Relaxed crystal structures

Hf3AlGe5 (Amm2), relaxed in r2SCAN:
{"group": "Amm2", "cell": {"a": 3.756, "b": 3.788, "c": 44.724}, "sites": [["Hf", "2a", 0, 0, 0], ["Hf", "2a", 0, 0, 0.3324], ["Hf", "2a", 0, 0, 0.6658], ["Hf", "2b", 0.5, 0, 0.265], ["Hf", "2b", 0.5, 0, 0.5964], ["Hf", "2b", 0.5, 0, 0.9313], ["Al", "2a", 0, 0, 0.2158], ["Al", "2a", 0, 0, 0.8816], ["Ge", "2a", 0, 0, 0.1133], ["Ge", "2a", 0, 0, 0.4426], ["Ge", "2a", 0, 0, 0.5482], ["Ge", "2a", 0, 0, 0.7781], ["Ge", "2b", 0.5, 0, 0.0482], ["Ge", "2b", 0.5, 0, 0.1547], ["Ge", "2b", 0.5, 0, 0.3817], ["Ge", "2b", 0.5, 0, 0.4839], ["Ge", "2b", 0.5, 0, 0.7157], ["Ge", "2b", 0.5, 0, 0.82]]}

Sc2Zr3Ge4 (P41212), relaxed in r2SCAN:
{"group": "P4_12_12", "cell": {"a": 7.323, "c": 13.223}, "sites": [["Sc", "8b", -0.0021, 0.3455, 0.2181], ["Zr", "8b", 0.1525, 0.9976, 0.376], ["Zr", "4a", 0.172, 0.172, 0], ["Ge", "8b", 0.3063, 0.0362, 0.1825], ["Ge", "8b", 0.3563, 0.3015, 0.3275]]}

Sc2Zr3Ge4 (P21/c), relaxed in PBEsol:
{"group": "P2_1/c", "cell": {"a": 7.238, "b": 7.255, "c": 6.971, "beta": 109.63}, "sites": [["Sc", "4e", 0.3118, 0.174, 0.4362], ["Zr", "2a", 0, 0, 0], ["Zr", "4e", 0.2494, 0.6797, 0.2543], ["Ge", "4e", 0.023, 0.1339, 0.6366], ["Ge", "4e", 0.4193, 0.5274, 0.6522]]}

SrNdNi2Ge4 (Amm2), relaxed in r2SCAN:
{"group": "Amm2", "cell": {"a": 4.182, "b": 4.304, "c": 16.966}, "sites": [["Sr", "2a", 0, 0, 0], ["Nd", "2b", 0.5, 0, 0.2169], ["Ni", "2a", 0, 0, 0.7873], ["Ni", "2b", 0.5, 0, 0.4228], ["Ge", "2a", 0, 0, 0.3561], ["Ge", "2a", 0, 0, 0.6511], ["Ge", "2b", 0.5, 0, 0.5647], ["Ge", "2b", 0.5, 0, 0.8554]]}
